Relaxed structures: amorphous La63Zr37 oxide

A learned potential made each cell by melting and quenching, and DFT then relaxed it at 0 K.

A cell of the glass, with its volume free (La24O64Zr14), relaxed in r2SCAN+rVV10:
102
Lattice="11.5852 0 0 0 11.5852 0 0 0 11.5852" pbc="T T T"
Zr 3.731 1.829 0.141
Zr 7.049 1.891 0.106
O 7.065 4.1 0.241
O 1.465 5.265 0.218
O 11.259 10.855 0.199
O 1.974 8.735 0.371
La 0.281 2.014 0.647
La 6.726 10.228 0.583
O 8.496 0.615 0.76
La 3.179 6.748 1.031
O 10.069 3.564 1.059
O 5.469 0.607 1.153
O 4.625 9.015 1.179
O 6.951 7.832 1.276
O 10.816 8.183 1.314
O 2.34 1.176 1.531
O 4.201 3.309 1.514
Zr 8.883 7.52 1.8
La 2.983 10.539 1.947
O 8.791 9.722 2.039
Zr 10.674 10.575 2.09
La 0.037 5.398 2.224
O 6.996 2.355 2.293
La 6.056 4.505 2.342
O 9.083 5.728 2.624
O 10.8 0.85 2.74
O 0.614 3.317 2.713
O 4.82 6.468 2.821
O 0.88 10.243 2.943
O 1.968 6.535 2.998
La 9.218 2.539 3.165
Zr 5.41 8.363 3.243
O 6.298 10.286 3.151
Zr 6.046 0.783 3.285
La 2.737 2.677 3.434
O 4.128 0.445 3.621
O 7.804 7.946 3.747
O 3.533 9.107 3.792
O 8.109 0.448 3.939
Zr 8.186 9.919 4.121
La 0.915 8.361 4.261
O 11.05 6.364 4.438
O 4.683 3.797 4.463
O 7.508 4.101 4.533
O 10.189 9.896 4.534
La 3.758 5.993 4.926
La 8.695 6.067 5.066
O 2.176 1.282 5.194
O 5.422 7.825 5.199
La 0.102 0.532 5.271
O 6.122 1.351 5.35
O 9.768 1.956 5.414
O 1.817 4.36 5.37
La 3.518 10.942 5.738
Zr 6.096 3.48 5.962
O 1.992 7.004 5.951
Zr 8.132 0.935 6.072
O 1.308 10.092 6.117
O 7.707 10.389 6.055
Zr 0.36 5.608 6.158
O 10.017 5.002 6.71
O 5.625 5.37 6.738
O 11.233 7.566 7.022
O 8.356 7.71 6.957
La 9.804 9.527 7.096
O 7.638 2.549 7.184
La 2.503 2.997 7.179
O 0.492 1.752 7.363
La 6.087 7.778 7.413
O 9.399 0.256 7.626
O 4.931 2.82 7.561
O 3.258 0.661 7.722
La 1.75 8.324 7.83
O 4.179 9.354 7.8
La 10.109 2.865 8.041
O 0.841 4.85 8.003
La 5.345 0.761 8.681
La 9.741 6.653 8.769
O 3.185 4.336 9.128
La 1.467 0.508 9.236
O 7.184 6.139 9.179
La 5.397 4.431 9.281
O 2.918 7.047 9.589
O 10.029 9.268 9.555
O 1.357 9.811 9.579
O 10.222 4.614 9.682
Zr 1.665 5.458 9.802
O 0.267 7.157 9.856
O 11.036 1.533 9.996
La 9.367 0.022 10.155
O 6.203 8.704 10.156
O 6.94 0.125 10.287
O 8.419 2.563 10.256
La 3.808 9.223 10.255
O 5.329 2.329 10.439
O 3.704 11.547 10.587
O 2.103 2.292 10.682
Zr 6.734 6.967 10.974
Zr 0.158 8.835 10.99
Zr 8.999 4.326 11.208
O 5.083 5.992 11.299
O 8.799 6.497 11.457

A cell of the glass, with its volume free (La24O64Zr14), relaxed in r2SCAN+rVV10:
102
Lattice="11.5823 0 0 0 11.5823 0 0 0 11.5823" pbc="T T T"
Zr 4.837 9.475 0.008
O 5.805 11.18 0.029
O 10.198 3.796 0.119
O 7.35 5.395 0.306
La 0.379 11.144 0.297
O 7.701 2.217 0.378
O 4.625 6.469 0.391
O 9.693 7.009 0.385
O 0.995 7.721 0.54
O 4.233 2.873 0.602
O 1.889 4.687 0.569
O 6.619 8.501 0.685
O 9.756 9.769 0.685
Zr 9.629 2.223 1.454
O 3.98 8.923 1.839
La 2.047 2.685 1.873
La 6.263 3.261 1.939
Zr 8.823 5.607 1.875
La 2.485 6.512 2.033
La 7.804 10.296 2.108
La 10.893 8.249 2.325
O 11.474 1.767 2.35
O 8.751 3.658 2.501
O 10.86 5.671 2.489
O 0.76 10.441 2.457
La 5.895 7.089 2.588
O 3.168 0.467 2.829
O 8.849 0.769 2.785
O 8.602 7.33 2.904
Zr 2.714 10.006 2.951
O 6.962 5.214 3.086
O 1.663 8.227 3.426
O 4.134 5.919 3.547
O 5.966 11.359 3.537
O 3.384 3.128 3.716
O 9.592 9.887 3.713
O 6.795 8.805 3.849
La 11.166 0.13 4.098
O 6.005 2.477 4.089
O 1.574 5.285 4.088
Zr 4.182 1.393 4.418
Zr 11.183 5.402 4.518
O 10.628 7.397 4.626
O 3.557 9.787 4.742
La 7.678 0.951 4.918
Zr 3.475 4.75 5.049
Zr 8.713 8.435 4.969
Zr 5.655 9.97 5.001
O 9.701 4.262 5.18
La 7.204 4.667 5.502
O 2.414 0.89 5.564
La 1.216 7.99 5.703
O 7.527 10.22 5.856
O 5.178 0.301 5.989
O 9.89 0.826 5.952
O 5.146 5.476 6.04
O 7.841 6.936 6.008
O 0.657 10.238 6.037
O 4.046 2.866 6.342
O 0.986 3.605 6.409
O 2.648 5.964 6.552
O 11.575 6.115 6.607
O 7.186 2.425 6.699
O 5.123 9.038 6.813
O 9.575 8.847 6.864
La 3.095 10.596 6.974
La 10.023 2.922 7.075
Zr 2.156 2.149 7.179
Zr 5.54 1.699 7.626
La 4.431 6.941 7.701
O 2.428 8.544 7.749
La 10.682 10.792 7.675
O 8.389 4.635 7.814
La 9.567 6.596 7.751
Zr 1.286 5.101 7.908
O 0.456 1.27 8.041
La 7.112 9.437 8.079
O 3.558 0.925 8.317
O 6.429 0.068 8.533
O 2.249 3.466 8.86
O 11.161 4.564 8.932
O 9.167 2.125 9.123
O 5.694 5.641 9.439
O 2.323 6.152 9.385
O 8.871 10.194 9.432
O 5.647 2.623 9.467
O 11.026 7.404 9.545
O 8.08 7.584 9.634
La 7.667 3.897 9.835
O 5.25 8.467 9.839
O 11.51 9.951 9.917
La 1.73 8.423 9.96
La 11.523 2.448 10.067
La 7.947 0.544 10.362
Zr 9.74 8.647 10.55
La 3.765 4.598 10.574
La 3.977 1.032 10.689
Zr 6.434 6.928 10.806
O 3.046 10.291 10.992
La 11.473 5.687 11.228
O 10.215 0.964 11.42
O 1.718 1.458 11.381

A cell of the glass, with its volume free (La24O64Zr14), relaxed in r2SCAN+rVV10:
102
Lattice="11.61 0 0 0 11.61 0 0 0 11.61" pbc="T T T"
O 7.805 0.808 0.063
O 5.96 10.066 0.197
O 3.717 8.273 0.512
O 2.602 5.477 0.711
O 6.256 7.238 0.69
Zr 10.875 8.81 0.673
O 0.039 3.942 0.827
Zr 4.574 6.069 0.841
O 5.244 4.209 0.9
O 9.036 8.082 1.208
O 1.841 11.38 1.196
La 8.005 10.346 1.356
La 7.443 2.64 1.524
O 8.561 4.916 1.463
O 0.783 7.994 1.729
Zr 3.443 0.891 1.948
La 11.594 1.265 1.942
O 10.63 10.32 2.004
O 5.347 1.714 2.158
O 2.705 2.689 2.306
Zr 10.364 4.363 2.264
La 4.688 8.971 2.494
O 9.472 2.563 2.696
O 4.165 6.423 2.817
La 8.011 7.019 3.02
O 6.844 8.964 3.013
O 7.677 0.178 3.198
La 1.563 6.255 3.231
O 4.45 11.141 3.189
La 4.614 3.84 3.291
O 10.617 6.029 3.306
La 1.123 10.053 3.359
O 0.167 3.215 3.509
O 1.937 0.675 3.71
O 10.803 0.462 3.972
Zr 5.96 0.776 4.017
O 6.752 2.768 3.977
O 6.489 5.554 4.129
O 2.736 8.397 4.288
Zr 1.889 2.501 4.592
O 2.613 4.462 4.564
Zr 10.093 2.216 4.74
La 9.416 10.377 4.82
O 4.262 1.986 4.912
O 8.703 8.021 5.128
O 9.13 4.046 5.192
La 4.599 6.713 5.244
O 11.557 9.432 5.228
Zr 7.086 4.171 5.496
O 0.845 6.434 5.547
La 10.134 6.204 5.727
O 6.186 11.436 5.829
O 0.16 2.349 5.854
O 9.007 1.063 5.979
O 5.051 4.47 6.161
La 1.655 8.423 6.514
O 5.415 8.376 6.529
O 2.478 2.533 6.702
O 6.753 2.548 6.908
Zr 4.542 2.569 6.991
O 7.536 5.542 6.997
La 1.832 4.855 7.13
O 3.271 6.582 7.127
O 8.959 10.351 7.229
Zr 7.55 0.354 7.258
La 7.591 8.359 7.346
La 4.436 10.411 7.319
O 10.951 4.854 7.49
La 0.719 1.162 7.75
O 1.938 10.653 7.698
O 9.706 7.344 8.016
O 4.705 0.965 8.207
La 8.578 3.628 8.373
O 6.539 10.505 8.421
La 5.459 5.655 8.489
O 0.859 7.487 8.571
O 3.997 3.779 8.67
O 10.42 2.266 9.015
La 10.762 9.343 8.966
O 7.933 1.245 9.059
Zr 10.996 6.118 9.051
O 11.303 11.494 9.4
O 6.711 7.634 9.52
O 4.092 9.879 9.687
O 7.094 4.64 9.798
O 1.064 4.912 9.783
O 1.444 2.108 10.047
O 9.881 4.721 10.124
La 5.845 0.333 10.293
Zr 9.528 0.623 10.262
O 4.259 6.53 10.351
Zr 11.402 3.322 10.5
La 2.106 11.169 10.463
O 10.575 7.362 10.698
Zr 5.265 8.524 10.684
O 0.752 9.339 10.85
La 3.182 3.461 10.891
La 1.907 7.203 10.898
O 9.511 10.229 10.874
La 8.207 6.341 11.081
O 3.833 1.133 11.454
O 10.424 1.755 11.601
